Relaxed structures from a DFT study of BuOH adsorbed on TiN(111), with a full layer of O in the places of the next N

They can include metastable forms and reference structures, such as a clean host or a free molecule. Learned potentials proposed many of the starting structures, and made any amorphous part.

A slab (C4H10N36O25Ti48), relaxed in r2SCAN+rVV10 with the first 48 atoms held:
123
Lattice="10.3475 0 0 -5.1737 8.9612 0 0 0 30" pbc="T T F"
O 1.725 0 5
O 6.898 0 5
O -0.862 1.494 5
O 4.311 1.494 5
O 1.725 2.987 5
O 6.898 2.987 5
O -0.862 4.481 5
O 4.311 4.481 5
O -3.449 5.974 5
O 1.725 5.974 5
O -0.862 7.468 5
O 4.311 7.468 5
Ti 3.449 0 5.95
Ti 8.623 0 5.95
Ti 0.862 1.494 5.95
Ti 6.036 1.494 5.95
Ti -1.725 2.987 5.95
Ti 3.449 2.987 5.95
Ti 0.862 4.481 5.95
Ti 6.036 4.481 5.95
Ti -1.725 5.974 5.95
Ti 3.449 5.974 5.95
Ti -4.311 7.468 5.95
Ti 0.862 7.468 5.95
N 0 0 7.17
N 5.174 0 7.17
N 2.587 1.494 7.17
N 7.761 1.494 7.17
N 0 2.987 7.17
N 5.174 2.987 7.17
N -2.587 4.481 7.17
N 2.587 4.481 7.17
N 0 5.974 7.17
N 5.174 5.974 7.17
N -2.587 7.468 7.17
N 2.587 7.468 7.17
Ti 1.725 0 8.389
Ti 6.898 0 8.389
Ti -0.862 1.494 8.389
Ti 4.311 1.494 8.389
Ti 1.725 2.987 8.389
Ti 6.898 2.987 8.389
Ti -0.862 4.481 8.389
Ti 4.311 4.481 8.389
Ti -3.449 5.974 8.389
Ti 1.725 5.974 8.389
Ti -0.862 7.468 8.389
Ti 4.311 7.468 8.389
N 8.629 0 9.615
N 0.861 1.487 9.617
N 6.038 1.495 9.617
N -1.718 2.976 9.595
N 3.456 2.999 9.595
N 0.863 4.482 9.617
N 6.035 4.488 9.614
N -1.728 5.98 9.613
N 3.455 5.978 9.615
N -4.312 7.47 9.607
N 0.851 7.469 9.595
N -1.73 8.958 9.616
Ti 2.607 1.531 10.787
Ti 7.784 1.496 10.833
Ti -0.011 2.97 10.825
Ti 5.163 3.008 10.825
Ti -2.567 4.448 10.787
Ti 2.61 4.482 10.824
Ti -0.007 5.995 10.83
Ti 2.548 7.47 10.79
Ti -0.009 8.944 10.821
Ti 5.2 6.02 10.88
Ti -2.636 7.471 10.872
Ti -5.148 8.922 10.878
N 1.745 0.036 12.032
N -3.43 5.945 12.028
N 4.274 7.471 12.033
N -0.864 1.5 12.058
N 4.311 1.508 12.052
N 1.736 2.992 12.055
N 6.908 2.983 12.053
N -0.861 4.471 12.054
N 4.307 4.475 12.054
N 1.715 5.982 12.055
N -0.851 7.471 12.052
N 1.717 8.956 12.06
Ti 3.425 0.017 13.201
Ti 0.885 1.477 13.213
Ti 6.062 4.505 13.199
Ti -1.752 5.974 13.196
Ti 3.456 6.008 13.202
Ti 3.467 8.939 13.217
Ti 6.051 1.502 13.322
Ti 0.862 4.496 13.32
Ti -1.717 3.002 13.355
Ti 3.451 2.993 13.377
Ti 0.875 7.484 13.37
O 5.183 0.003 14.228
O 2.594 1.499 14.242
O 7.755 1.507 14.23
O -0.004 3.001 14.23
O 5.167 2.976 14.233
O -2.586 4.481 14.244
O 2.579 4.467 14.23
O 0.007 5.976 14.231
O 2.583 7.464 14.246
O -0.018 0.043 14.391
O 5.141 5.921 14.371
O -2.526 7.475 14.368
Ti -4.303 7.459 14.67
H -1.658 5.948 16.314
H -1.307 3.428 16.507
H 6.762 4.451 16.697
O 6.129 7.061 16.679
H 5.695 6.21 16.839
H -2.513 8.054 17.2
C -2.12 5.918 17.304
C -1.88 3.409 17.435
H 7.934 2.458 17.475
C 7.504 4.587 17.494
C -2.999 7.129 17.504
H -1.303 6.003 18.03
H -1.173 3.443 18.267
H 6.964 4.585 18.451
H -3.349 7.222 18.535

A slab (C4H10N36O25Ti48), relaxed in r2SCAN+rVV10 with the first 48 atoms held:
123
Lattice="10.3475 0 0 -5.1737 8.9612 0 0 0 30" pbc="T T F"
O 1.725 0 5
O 6.898 0 5
O -0.862 1.494 5
O 4.311 1.494 5
O 1.725 2.987 5
O 6.898 2.987 5
O -0.862 4.481 5
O 4.311 4.481 5
O -3.449 5.974 5
O 1.725 5.974 5
O -0.862 7.468 5
O 4.311 7.468 5
Ti 3.449 0 5.95
Ti 8.623 0 5.95
Ti 0.862 1.494 5.95
Ti 6.036 1.494 5.95
Ti -1.725 2.987 5.95
Ti 3.449 2.987 5.95
Ti 0.862 4.481 5.95
Ti 6.036 4.481 5.95
Ti -1.725 5.974 5.95
Ti 3.449 5.974 5.95
Ti -4.311 7.468 5.95
Ti 0.862 7.468 5.95
N 0 0 7.17
N 5.174 0 7.17
N 2.587 1.494 7.17
N 7.761 1.494 7.17
N 0 2.987 7.17
N 5.174 2.987 7.17
N -2.587 4.481 7.17
N 2.587 4.481 7.17
N 0 5.974 7.17
N 5.174 5.974 7.17
N -2.587 7.468 7.17
N 2.587 7.468 7.17
Ti 1.725 0 8.389
Ti 6.898 0 8.389
Ti -0.862 1.494 8.389
Ti 4.311 1.494 8.389
Ti 1.725 2.987 8.389
Ti 6.898 2.987 8.389
Ti -0.862 4.481 8.389
Ti 4.311 4.481 8.389
Ti -3.449 5.974 8.389
Ti 1.725 5.974 8.389
Ti -0.862 7.468 8.389
Ti 4.311 7.468 8.389
N 8.629 0.001 9.615
N 0.861 1.487 9.616
N 6.038 1.496 9.617
N -1.718 2.977 9.595
N 3.456 3 9.594
N 0.863 4.482 9.617
N 6.035 4.489 9.615
N -1.727 5.979 9.614
N 3.455 5.978 9.615
N -4.312 7.468 9.607
N 0.851 7.468 9.595
N -1.729 8.957 9.614
Ti 2.607 1.531 10.781
Ti 7.784 1.497 10.835
Ti -0.012 2.971 10.825
Ti 5.163 3.009 10.825
Ti -2.567 4.447 10.787
Ti 2.611 4.483 10.826
Ti -0.008 5.995 10.83
Ti 2.548 7.47 10.79
Ti -0.008 8.945 10.82
Ti 5.199 6.02 10.884
Ti -2.636 7.471 10.872
Ti -5.148 8.921 10.876
N 1.745 0.038 12.025
N 4.313 1.508 12.048
N -3.427 5.942 12.027
N 4.273 7.471 12.034
N -0.866 1.502 12.058
N 1.735 2.994 12.051
N 6.91 2.985 12.057
N -0.862 4.47 12.058
N 4.309 4.478 12.056
N 1.716 5.982 12.057
N -0.852 7.47 12.051
N 1.716 8.957 12.06
Ti 3.423 0.018 13.192
Ti 0.886 1.478 13.203
Ti 6.061 4.505 13.204
Ti -1.754 5.976 13.2
Ti 3.457 6.009 13.208
Ti 3.467 8.939 13.214
Ti 6.05 1.505 13.322
Ti 0.863 4.5 13.325
Ti -1.716 3.007 13.372
Ti 3.455 2.997 13.359
Ti 0.876 7.487 13.369
O 5.178 0.004 14.23
O 2.593 1.501 14.235
O 7.754 1.507 14.229
O 0 2.998 14.229
O 5.163 2.972 14.234
O 2.578 4.465 14.232
O 0.008 5.979 14.229
O 2.582 7.467 14.246
O -2.587 4.484 14.252
O -0.019 0.043 14.39
O 5.151 5.93 14.386
O -2.539 7.478 14.352
Ti -4.31 7.465 14.708
H 1.854 0.568 16.253
H 2.953 2.837 16.541
H 4.241 0.668 16.647
O -4.035 7.142 16.728
H -1.964 7.38 16.771
H 6.273 6.197 16.927
C 2.22 0.283 17.246
C -2.826 7.745 17.334
C 3.566 0.973 17.453
C 3.425 2.489 17.461
H 4.401 2.97 17.535
H 1.478 0.637 17.969
H 2.812 2.824 18.302
H 4.019 0.633 18.392
H -2.784 7.39 18.364

A slab (C4H10N36O25Ti48), relaxed in r2SCAN+rVV10 with the first 48 atoms held:
123
Lattice="10.3475 0 0 -5.1737 8.9612 0 0 0 30" pbc="T T F"
O 1.725 0 5
O 6.898 0 5
O -0.862 1.494 5
O 4.311 1.494 5
O 1.725 2.987 5
O 6.898 2.987 5
O -0.862 4.481 5
O 4.311 4.481 5
O -3.449 5.974 5
O 1.725 5.974 5
O -0.862 7.468 5
O 4.311 7.468 5
Ti 3.449 0 5.95
Ti 8.623 0 5.95
Ti 0.862 1.494 5.95
Ti 6.036 1.494 5.95
Ti -1.725 2.987 5.95
Ti 3.449 2.987 5.95
Ti 0.862 4.481 5.95
Ti 6.036 4.481 5.95
Ti -1.725 5.974 5.95
Ti 3.449 5.974 5.95
Ti -4.311 7.468 5.95
Ti 0.862 7.468 5.95
N 0 0 7.17
N 5.174 0 7.17
N 2.587 1.494 7.17
N 7.761 1.494 7.17
N 0 2.987 7.17
N 5.174 2.987 7.17
N -2.587 4.481 7.17
N 2.587 4.481 7.17
N 0 5.974 7.17
N 5.174 5.974 7.17
N -2.587 7.468 7.17
N 2.587 7.468 7.17
Ti 1.725 0 8.389
Ti 6.898 0 8.389
Ti -0.862 1.494 8.389
Ti 4.311 1.494 8.389
Ti 1.725 2.987 8.389
Ti 6.898 2.987 8.389
Ti -0.862 4.481 8.389
Ti 4.311 4.481 8.389
Ti -3.449 5.974 8.389
Ti 1.725 5.974 8.389
Ti -0.862 7.468 8.389
Ti 4.311 7.468 8.389
N 3.444 0.001 9.595
N 8.624 0.002 9.607
N 0.858 1.493 9.616
N 6.04 1.493 9.615
N -1.723 2.983 9.615
N 3.449 2.989 9.61
N 0.866 4.487 9.593
N 6.04 4.476 9.593
N -1.722 5.977 9.61
N 3.449 5.981 9.615
N -4.313 7.472 9.615
N 0.868 7.472 9.616
Ti 5.146 0.004 10.804
Ti 2.592 1.478 10.822
Ti 0.017 3.015 10.802
Ti 5.187 3.001 10.823
Ti 2.571 4.49 10.819
Ti 7.745 4.48 10.816
Ti 0.018 5.966 10.822
Ti 5.191 5.952 10.798
Ti -2.582 7.488 10.825
Ti 10.31 0.004 10.854
Ti 7.782 1.464 10.853
Ti 2.608 7.506 10.859
N 1.737 0.002 12.049
N 1.721 3.001 12.049
N 6.892 3.001 12.043
N -0.847 4.49 12.047
N 4.324 4.476 12.046
N 1.719 5.966 12.048
N 6.898 5.963 12.049
N 6.917 0.004 12.085
N 4.301 1.488 12.051
N 9.478 1.481 12.083
N -0.87 7.478 12.052
N 4.308 7.481 12.074
Ti 0.869 1.52 13.223
Ti 6.015 1.497 13.22
Ti -1.703 3.014 13.212
Ti 3.467 5.964 13.205
Ti -4.304 7.454 13.217
Ti 0.846 7.479 13.222
Ti 3.458 2.993 13.286
Ti -1.721 5.989 13.288
Ti 3.454 0.012 13.364
Ti 0.869 4.49 13.366
Ti 6.046 4.492 13.36
Ti 8.615 0.009 13.972
O 5.17 0.001 14.23
O 2.594 1.493 14.229
O 0.001 2.994 14.233
O 5.17 3.005 14.226
O -2.593 4.491 14.226
O 2.58 4.471 14.228
O -0.003 5.961 14.232
O 5.177 5.968 14.226
O -2.576 7.473 14.228
O 7.719 1.587 14.279
O 2.56 7.399 14.276
O -5.104 8.954 14.288
O 8.504 0.152 16.134
H 8.47 1.095 16.331
H 3.953 6.451 16.284
H 2.064 4.805 16.708
H 1.632 7.276 16.773
H 5.195 8.504 16.816
C 4.148 8.414 17.117
C 3.711 6.972 17.213
C 2.234 6.792 17.546
C 1.847 5.323 17.644
H 0.781 5.209 17.849
H 4.333 6.508 17.987
H 3.997 8.932 18.067
H 2.4 4.819 18.441
H 2.007 7.307 18.487

A slab (C4H10N36O25Ti48), relaxed in r2SCAN+rVV10 with the first 48 atoms held:
123
Lattice="10.3475 0 0 -5.1737 8.9612 0 0 0 30" pbc="T T F"
O 1.725 0 5
O 6.898 0 5
O -0.862 1.494 5
O 4.311 1.494 5
O 1.725 2.987 5
O 6.898 2.987 5
O -0.862 4.481 5
O 4.311 4.481 5
O -3.449 5.974 5
O 1.725 5.974 5
O -0.862 7.468 5
O 4.311 7.468 5
Ti 3.449 0 5.95
Ti 8.623 0 5.95
Ti 0.862 1.494 5.95
Ti 6.036 1.494 5.95
Ti -1.725 2.987 5.95
Ti 3.449 2.987 5.95
Ti 0.862 4.481 5.95
Ti 6.036 4.481 5.95
Ti -1.725 5.974 5.95
Ti 3.449 5.974 5.95
Ti -4.311 7.468 5.95
Ti 0.862 7.468 5.95
N 0 0 7.17
N 5.174 0 7.17
N 2.587 1.494 7.17
N 7.761 1.494 7.17
N 0 2.987 7.17
N 5.174 2.987 7.17
N -2.587 4.481 7.17
N 2.587 4.481 7.17
N 0 5.974 7.17
N 5.174 5.974 7.17
N -2.587 7.468 7.17
N 2.587 7.468 7.17
Ti 1.725 0 8.389
Ti 6.898 0 8.389
Ti -0.862 1.494 8.389
Ti 4.311 1.494 8.389
Ti 1.725 2.987 8.389
Ti 6.898 2.987 8.389
Ti -0.862 4.481 8.389
Ti 4.311 4.481 8.389
Ti -3.449 5.974 8.389
Ti 1.725 5.974 8.389
Ti -0.862 7.468 8.389
Ti 4.311 7.468 8.389
N 8.627 0 9.615
N 0.864 1.489 9.615
N 6.036 1.495 9.61
N -1.721 2.983 9.593
N 3.452 2.994 9.593
N 0.864 4.484 9.61
N 6.036 4.487 9.615
N -1.726 5.979 9.615
N 3.455 5.979 9.616
N -4.311 7.47 9.607
N 0.858 7.469 9.595
N -1.729 8.96 9.616
Ti 2.603 1.522 10.802
Ti 7.774 1.508 10.823
Ti -0.015 2.986 10.816
Ti 5.157 2.997 10.818
Ti -2.57 4.458 10.798
Ti 2.605 4.473 10.822
Ti 0.005 5.994 10.825
Ti 2.56 7.471 10.804
Ti 0.005 8.946 10.821
Ti 5.195 6.013 10.859
Ti -2.624 7.471 10.853
Ti -5.153 8.932 10.853
N -0.868 1.508 12.043
N 4.308 1.508 12.049
N 1.739 2.996 12.047
N 6.911 2.983 12.046
N -0.862 4.47 12.049
N 4.305 4.472 12.048
N -0.85 7.47 12.048
N -3.452 5.987 12.074
N 1.717 5.985 12.052
N 4.33 7.472 12.085
N -3.456 8.949 12.083
N 1.714 8.955 12.051
Ti 3.455 0.026 13.223
Ti 8.602 0.003 13.22
Ti 0.883 1.52 13.212
Ti 6.054 4.471 13.205
Ti -1.717 5.96 13.217
Ti 3.433 5.986 13.222
Ti 6.045 1.499 13.286
Ti 0.866 4.495 13.288
Ti -1.715 2.998 13.36
Ti 3.456 2.997 13.366
Ti 0.868 7.48 13.364
Ti 6.029 7.477 13.975
O 5.181 -0.001 14.229
O 2.588 1.501 14.233
O 7.757 1.511 14.226
O -0.006 2.997 14.226
O 5.167 2.978 14.227
O -2.584 4.474 14.225
O 2.584 4.467 14.232
O 0.01 5.979 14.228
O 2.583 7.469 14.23
O -0.042 0.094 14.279
O 5.148 5.906 14.277
O -2.517 7.46 14.289
O 5.917 7.622 16.135
H 6.569 4.97 16.279
H -4.472 8.565 16.331
H 4.697 3.301 16.698
H 4.24 5.765 16.777
H -2.559 7.036 16.821
C -3.606 6.932 17.119
C 6.323 5.485 17.211
C 4.849 5.285 17.546
C 4.481 3.811 17.639
H 3.419 3.681 17.852
H 6.952 5.025 17.982
H -3.766 7.447 18.07
H 5.048 3.309 18.427
H 4.618 5.793 18.491

A slab (C4H10N36O25Ti48), relaxed in r2SCAN+rVV10 with the first 48 atoms held:
123
Lattice="10.3475 0 0 -5.1737 8.9612 0 0 0 30" pbc="T T F"
O 1.725 0 5
O 6.898 0 5
O -0.862 1.494 5
O 4.311 1.494 5
O 1.725 2.987 5
O 6.898 2.987 5
O -0.862 4.481 5
O 4.311 4.481 5
O -3.449 5.974 5
O 1.725 5.974 5
O -0.862 7.468 5
O 4.311 7.468 5
Ti 3.449 0 5.95
Ti 8.623 0 5.95
Ti 0.862 1.494 5.95
Ti 6.036 1.494 5.95
Ti -1.725 2.987 5.95
Ti 3.449 2.987 5.95
Ti 0.862 4.481 5.95
Ti 6.036 4.481 5.95
Ti -1.725 5.974 5.95
Ti 3.449 5.974 5.95
Ti -4.311 7.468 5.95
Ti 0.862 7.468 5.95
N 0 0 7.17
N 5.174 0 7.17
N 2.587 1.494 7.17
N 7.761 1.494 7.17
N 0 2.987 7.17
N 5.174 2.987 7.17
N -2.587 4.481 7.17
N 2.587 4.481 7.17
N 0 5.974 7.17
N 5.174 5.974 7.17
N -2.587 7.468 7.17
N 2.587 7.468 7.17
Ti 1.725 0 8.389
Ti 6.898 0 8.389
Ti -0.862 1.494 8.389
Ti 4.311 1.494 8.389
Ti 1.725 2.987 8.389
Ti 6.898 2.987 8.389
Ti -0.862 4.481 8.389
Ti 4.311 4.481 8.389
Ti -3.449 5.974 8.389
Ti 1.725 5.974 8.389
Ti -0.862 7.468 8.389
Ti 4.311 7.468 8.389
N 3.437 0.001 9.595
N 8.623 0.003 9.607
N 0.858 1.49 9.616
N 6.043 1.494 9.615
N 3.451 2.988 9.617
N 8.622 2.981 9.617
N 0.869 4.492 9.594
N 6.044 4.469 9.595
N -1.724 5.976 9.617
N 3.448 5.982 9.613
N -4.314 7.474 9.613
N 0.868 7.471 9.615
Ti 5.134 0.004 10.789
Ti 2.577 1.476 10.825
Ti 0.021 3.024 10.787
Ti 5.197 2.992 10.835
Ti 2.575 4.502 10.823
Ti 7.75 4.463 10.827
Ti 5.195 5.941 10.783
Ti 0.024 5.975 10.824
Ti -2.594 7.489 10.832
Ti 10.298 0.004 10.874
Ti 7.787 1.454 10.88
Ti 2.614 7.516 10.879
N 6.857 0.005 12.029
N -0.84 1.532 12.031
N 4.336 7.434 12.021
N 1.734 0.003 12.055
N 4.304 1.489 12.061
N 1.724 3.001 12.053
N 6.896 2.994 12.061
N -0.852 4.486 12.055
N 4.323 4.476 12.052
N 1.721 5.97 12.052
N 6.9 5.965 12.057
N -0.872 7.476 12.056
Ti 0.834 1.507 13.205
Ti 6.052 1.472 13.216
Ti -1.699 2.97 13.212
Ti 3.477 5.997 13.189
Ti 0.87 7.504 13.199
Ti 6.007 7.469 13.198
Ti 3.463 2.995 13.318
Ti -1.721 5.99 13.326
Ti 3.46 0.018 13.375
Ti 0.865 4.484 13.37
Ti 6.048 4.495 13.363
O 2.595 1.498 14.231
O 0.007 2.994 14.247
O 5.166 3.004 14.234
O -2.589 4.494 14.231
O 2.581 4.475 14.232
O -0.003 5.961 14.232
O 5.172 5.974 14.247
O -2.578 7.47 14.229
O -0.003 8.958 14.245
O 0.042 0.002 14.372
O 7.744 1.533 14.403
O 2.569 7.433 14.352
Ti 3.447 8.957 14.732
H 4.864 7.076 16.335
H 4.299 4.732 16.491
H 2.423 6.34 16.46
H 1.97 3.851 16.721
O 3.565 8.663 16.765
C 4.176 7.347 17.139
H 9.175 0.408 17.255
C 3.1 6.309 17.317
C 3.723 4.915 17.403
H 3.128 2.84 17.579
C 2.667 3.829 17.56
H 4.745 7.526 18.052
H 4.432 4.873 18.239
H 2.509 6.528 18.212
H 2.098 3.96 18.484

A slab (C4H10N36O25Ti48), relaxed in rev-vdW-DF2 with the first 48 atoms held:
123
Lattice="10.362 0 0 -5.181 8.9737 0 0 0 30.042" pbc="T T F"
O 1.727 0 5.007
O 6.908 0 5.007
O -0.863 1.496 5.007
O 4.317 1.496 5.007
O 1.727 2.991 5.007
O 6.908 2.991 5.007
O -0.863 4.487 5.007
O 4.317 4.487 5.007
O -3.454 5.982 5.007
O 1.727 5.982 5.007
O -0.863 7.479 5.007
O 4.317 7.479 5.007
Ti 3.454 0 5.958
Ti 8.635 0 5.958
Ti 0.863 1.496 5.958
Ti 6.045 1.496 5.958
Ti -1.727 2.991 5.958
Ti 3.454 2.991 5.958
Ti 0.863 4.487 5.958
Ti 6.045 4.487 5.958
Ti -1.727 5.982 5.958
Ti 3.454 5.982 5.958
Ti -4.317 7.479 5.958
Ti 0.863 7.479 5.958
N 0 0 7.18
N 5.181 0 7.18
N 2.591 1.496 7.18
N 7.772 1.496 7.18
N 0 2.991 7.18
N 5.181 2.991 7.18
N -2.591 4.487 7.18
N 2.591 4.487 7.18
N 0 5.982 7.18
N 5.181 5.982 7.18
N -2.591 7.479 7.18
N 2.591 7.479 7.18
Ti 1.727 0 8.401
Ti 6.908 0 8.401
Ti -0.863 1.496 8.401
Ti 4.317 1.496 8.401
Ti 1.727 2.991 8.401
Ti 6.908 2.991 8.401
Ti -0.863 4.487 8.401
Ti 4.317 4.487 8.401
Ti -3.454 5.982 8.401
Ti 1.727 5.982 8.401
Ti -0.863 7.479 8.401
Ti 4.317 7.479 8.401
N 8.642 0.001 9.628
N 0.862 1.489 9.629
N 6.046 1.497 9.63
N -1.72 2.98 9.608
N 3.461 3.003 9.608
N 0.865 4.488 9.629
N 6.043 4.494 9.627
N -1.73 5.989 9.626
N 3.46 5.986 9.628
N -4.318 7.48 9.62
N 0.852 7.479 9.608
N -1.731 8.971 9.629
Ti 2.61 1.531 10.803
Ti 7.793 1.498 10.848
Ti -0.009 2.976 10.841
Ti 5.172 3.01 10.84
Ti -2.571 4.456 10.802
Ti 2.612 4.489 10.84
Ti -0.006 6.002 10.844
Ti 2.554 7.48 10.806
Ti -0.007 8.959 10.837
Ti 5.206 6.026 10.891
Ti -2.635 7.482 10.884
Ti -5.156 8.938 10.89
N 1.746 0.034 12.047
N -3.436 5.955 12.042
N 4.283 7.481 12.049
N -0.865 1.501 12.074
N 4.318 1.509 12.068
N 1.738 2.996 12.07
N 6.918 2.987 12.068
N -0.862 4.478 12.068
N 4.314 4.482 12.07
N 1.718 5.99 12.071
N -0.853 7.481 12.067
N 1.72 8.97 12.075
Ti 3.429 0.019 13.218
Ti 0.888 1.479 13.232
Ti 6.074 4.51 13.216
Ti -1.756 5.979 13.212
Ti 3.459 6.018 13.22
Ti 3.47 8.949 13.235
Ti 6.059 1.503 13.342
Ti 0.863 4.501 13.338
Ti -1.719 3.003 13.369
Ti 3.457 2.998 13.39
Ti 0.873 7.493 13.384
O 5.188 0.002 14.257
O 2.597 1.5 14.269
O 7.767 1.508 14.258
O -0.004 3.004 14.258
O 5.175 2.982 14.261
O -2.59 4.488 14.27
O 2.584 4.475 14.258
O 0.005 5.984 14.259
O 2.587 7.475 14.271
O -0.017 0.04 14.423
O 5.152 5.934 14.398
O -2.534 7.485 14.392
Ti -4.308 7.469 14.74
H -1.589 6.018 16.373
H -1.131 3.495 16.579
H 6.906 4.431 16.822
O 6.166 7.046 16.757
H 5.759 6.17 16.916
H -2.516 8.107 17.271
C -2.037 5.979 17.377
C -1.677 3.474 17.533
H 8.192 2.495 17.613
C 7.668 4.614 17.602
C -2.969 7.156 17.58
H -1.206 6.115 18.093
H -0.94 3.558 18.347
H 7.151 4.599 18.58
H -3.318 7.239 18.62

A slab (C4H10N36O25Ti48), relaxed in vdW-DF2 with the first 48 atoms held:
123
Lattice="10.6041 0 0 -5.3021 9.1834 0 0 0 30.744" pbc="T T F"
O 1.768 0 5.124
O 7.069 0 5.124
O -0.883 1.531 5.124
O 4.418 1.531 5.124
O 1.768 3.061 5.124
O 7.069 3.061 5.124
O -0.883 4.592 5.124
O 4.418 4.592 5.124
O -3.535 6.122 5.124
O 1.768 6.122 5.124
O -0.883 7.653 5.124
O 4.418 7.653 5.124
Ti 3.534 0 6.098
Ti 8.837 0 6.098
Ti 0.883 1.531 6.098
Ti 6.186 1.531 6.098
Ti -1.768 3.061 6.098
Ti 3.534 3.061 6.098
Ti 0.883 4.592 6.098
Ti 6.186 4.592 6.098
Ti -1.768 6.122 6.098
Ti 3.534 6.122 6.098
Ti -4.418 7.653 6.098
Ti 0.883 7.653 6.098
N 0 0 7.348
N 5.302 0 7.348
N 2.651 1.531 7.348
N 7.953 1.531 7.348
N 0 3.061 7.348
N 5.302 3.061 7.348
N -2.651 4.592 7.348
N 2.651 4.592 7.348
N 0 6.122 7.348
N 5.302 6.122 7.348
N -2.651 7.653 7.348
N 2.651 7.653 7.348
Ti 1.768 0 8.597
Ti 7.069 0 8.597
Ti -0.883 1.531 8.597
Ti 4.418 1.531 8.597
Ti 1.768 3.061 8.597
Ti 7.069 3.061 8.597
Ti -0.883 4.592 8.597
Ti 4.418 4.592 8.597
Ti -3.535 6.122 8.597
Ti 1.768 6.122 8.597
Ti -0.883 7.653 8.597
Ti 4.418 7.653 8.597
N -1.76 3.05 9.826
N 3.542 3.074 9.825
N -4.419 7.655 9.838
N 0.872 7.655 9.825
N 8.84 0.001 9.853
N 0.882 1.527 9.853
N 6.188 1.532 9.858
N 0.884 4.593 9.857
N 6.185 4.596 9.852
N -1.769 6.126 9.85
N 3.538 6.125 9.853
N -1.77 9.182 9.852
Ti 7.985 1.543 11.104
Ti 2.679 1.584 11.06
Ti -0.024 3.04 11.097
Ti 5.277 3.083 11.095
Ti -2.624 4.544 11.057
Ti 2.684 4.583 11.095
Ti -0.003 6.157 11.098
Ti -2.719 7.656 11.147
Ti 2.597 7.653 11.063
Ti -0.006 9.153 11.091
Ti 5.339 6.186 11.156
Ti -5.266 9.128 11.155
N 1.796 0.053 12.305
N 4.415 1.546 12.349
N -3.506 6.075 12.301
N -0.875 7.655 12.348
N 4.363 7.656 12.309
N -0.886 1.537 12.357
N 1.783 3.064 12.351
N 7.083 3.06 12.351
N -0.888 4.579 12.351
N 4.416 4.588 12.354
N 1.76 6.135 12.351
N 1.759 9.174 12.357
Ti 3.499 0.008 13.508
Ti 0.903 1.5 13.524
Ti 6.21 4.627 13.513
Ti -1.804 6.128 13.503
Ti 3.555 6.16 13.518
Ti 3.566 9.156 13.528
Ti 6.197 1.538 13.616
Ti 0.887 4.607 13.605
Ti -1.76 3.075 13.782
Ti 3.533 3.062 13.795
Ti 0.896 7.666 13.788
O 2.66 1.539 14.59
O 7.952 1.554 14.572
O -0.014 3.076 14.573
O 5.285 3.052 14.576
O -2.645 4.588 14.592
O 2.651 4.572 14.575
O 0.012 6.136 14.574
O 2.642 7.65 14.591
O 0.011 9.174 14.574
O 0.001 0.009 14.741
O 5.302 6.119 14.719
O -2.647 7.661 14.696
Ti -4.411 7.65 15.193
H -1.437 6.866 16.807
H -0.41 4.471 16.905
H 7.741 4.871 17.278
O 6.381 7.288 17.256
H 6.078 6.394 17.494
C -1.822 6.702 17.815
H -2.787 8.666 17.799
C -0.873 4.328 17.882
H -1.121 3.269 17.981
C -2.133 5.204 18.025
C -2.997 7.637 18.082
H -1.029 7.015 18.507
H -0.135 4.58 18.65
H -2.581 5.053 19.017
H -3.338 7.601 19.117
